Relaxed surfaces of RbCa2Ta3O10 (P21/c)

Miller indices refer to the conventional cell with roughly a = 14.9 Å, b = 5.4 Å, c = 5.5 Å, beta = 90.3°. A slab's termination, or an adsorbate's site, needn't be the most stable one. Unless it was free, the lattice is the bulk crystal's, which may come from another functional.

A (012) slab (20 Ca, 100 O, 10 Rb and 30 Ta atoms), relaxed in r2SCAN with the first 62 atoms held:
160
Lattice="12.1335 0 0 0.0545 15.156 0 0 0 28.7932" pbc="T T F"
O 0.374 4.115 12.079
O 6.811 11.543 12.087
O 0.228 14.862 12.065
O 0.518 11.544 12.201
O 8.761 6.082 12.687
Ca 2.449 12.982 12.691
Ta 8.51 0.035 12.816
Ta 8.532 4.328 12.777
Rb 2.471 7.613 12.816
O 8.97 13.292 12.763
O 8.105 1.934 12.869
Ca 2.493 2.243 12.941
O 8.315 9.144 12.945
Ta 8.543 10.897 12.855
O 4.424 3.682 13.431
O 10.264 3.683 13.544
O 4.714 0.364 13.566
O 4.567 11.111 13.552
O 0.316 1.94 13.734
O 10.319 11.112 13.711
O 10.181 0.366 13.868
O 0.293 9.151 13.926
Ca 6.059 12.991 13.925
Ta 0.021 0.044 14.032
Ta 12.135 4.337 14.014
Rb 6.115 7.622 14.032
Ca 6.171 2.252 14.14
O 11.937 6.092 14.139
Ta 0.095 10.906 14.051
O 2.049 14.877 14.197
O 11.914 13.303 14.331
O 1.911 4.131 14.354
O 7.663 4.132 14.512
O 1.966 11.56 14.52
O 7.516 14.88 14.498
O 7.806 11.561 14.634
O 3.916 6.099 15.12
Ca 9.737 13 15.124
Ta 3.665 0.052 15.249
Ta 3.687 4.346 15.21
Rb 9.759 7.63 15.249
O 4.125 13.309 15.196
O 3.26 1.951 15.302
Ta 3.698 10.915 15.288
Ca 9.781 2.261 15.373
O 3.47 9.161 15.377
O 11.712 3.699 15.864
O 12.002 0.381 15.999
O 5.419 3.7 15.977
O 11.856 11.128 15.985
O 5.474 11.129 16.144
O 7.605 1.957 16.167
O 5.336 0.383 16.3
Ta 7.29 4.355 16.447
O 7.582 9.168 16.359
Ca 1.214 13.008 16.358
Ta 7.31 0.061 16.465
Rb 1.27 7.639 16.465
Ta 7.384 10.923 16.484
Ca 1.326 2.27 16.573
O 7.092 6.11 16.572
O 9.338 14.895 16.63
O 9.14 4.695 7.994
O 10.591 1.795 8.064
Ca 0.637 1.964 8.062
Rb 11.343 6.642 8.173
O 8.648 11.107 8.413
O 2.071 3.506 8.636
O 2.125 0.344 8.673
O 2.322 11.105 8.702
O 8.776 14.069 8.774
Ta 9.753 3.4 9.02
O 8.457 1.841 9.107
Ca 3.588 12.959 9.111
Ta 9.744 0.315 9.212
O 11.56 3.978 9.334
Ca 3.736 2.1 9.435
Rb 3.407 7.873 9.421
Ta 9.973 10.45 9.435
O 11.586 14.775 9.442
O 9.951 8.637 9.466
O 11.632 11.394 9.536
O 4.921 14.925 9.622
O 5.325 3.769 9.753
O 5.348 11.69 9.784
Ca 7.425 12.532 9.843
O 1.344 5.98 10.035
Ta 1.254 4.198 10.226
Ta 1.363 10.91 10.247
Ta 1.307 15.122 10.303
O 0.734 1.886 10.447
O 1.134 9.132 10.445
O 1.651 13.226 10.39
Rb 7.313 7.421 10.592
Ca 7.068 2.32 10.694
O 9.245 3.673 10.917
O 9.601 0.388 11.138
O 9.333 11.189 11.068
O 2.93 3.678 11.171
O 5.195 9.189 11.319
O 3.031 11.113 11.337
O 2.844 0.322 11.432
Ca 11.087 13.016 11.438
O 5.034 1.889 11.507
Ta 4.816 4.311 11.468
O 4.63 6.099 11.452
Ta 4.949 10.96 11.498
Ta 4.935 15.106 11.464
O 6.931 14.917 11.727
Rb 11.254 7.516 11.787
Ca 11.105 2.191 11.868
O 6.74 4.176 12.028
O 4.62 13.284 12.009
O 9.134 4.112 16.888
O 9.232 11.569 16.925
O 7.032 13.369 17.003
O 3.047 3.969 17.072
O 3.002 11.626 17.138
O 2.776 14.685 17.076
Ca 4.833 13.119 17.367
O 11.164 6.096 17.471
O 11.401 13.357 17.525
Ca 4.834 2.297 17.65
Ta 10.894 0.14 17.757
O 10.549 2.005 17.764
Ta 10.975 4.355 17.776
Ta 10.979 10.944 17.772
Rb 4.919 7.829 17.866
O 10.747 9.196 17.861
O 6.666 3.684 18.304
O 7.196 0.577 18.54
O 0.702 3.81 18.504
O 7.123 10.97 18.529
O 0.696 11.317 18.637
O 2.788 1.812 18.711
O 2.474 6.141 18.735
Ca 8.814 13.077 18.657
O 0.575 0.222 18.772
Ta 2.488 4.397 18.812
Ta 2.489 15.14 18.867
Ta 2.569 11.342 18.97
Rb 9.106 7.228 19.128
O 4.526 14.888 19.26
Ca 8.688 2.652 19.375
O 10.107 4.298 19.397
O 2.9 9.683 19.408
O 10.318 11.683 19.425
O 4.494 11.942 19.447
O 10.135 14.811 19.388
O 2.184 13.345 19.69
O 4.145 3.995 19.813
O 6.361 6.278 19.764
Ca 11.904 13.205 19.793
Ta 6.053 4.536 19.919
Ta 6.269 14.986 19.973
Ta 6.206 11.485 20.068
O 7.023 13.244 20.399
O 7.294 3.746 20.945
O 6.293 0.947 21.293
O 6.261 10.314 21.347
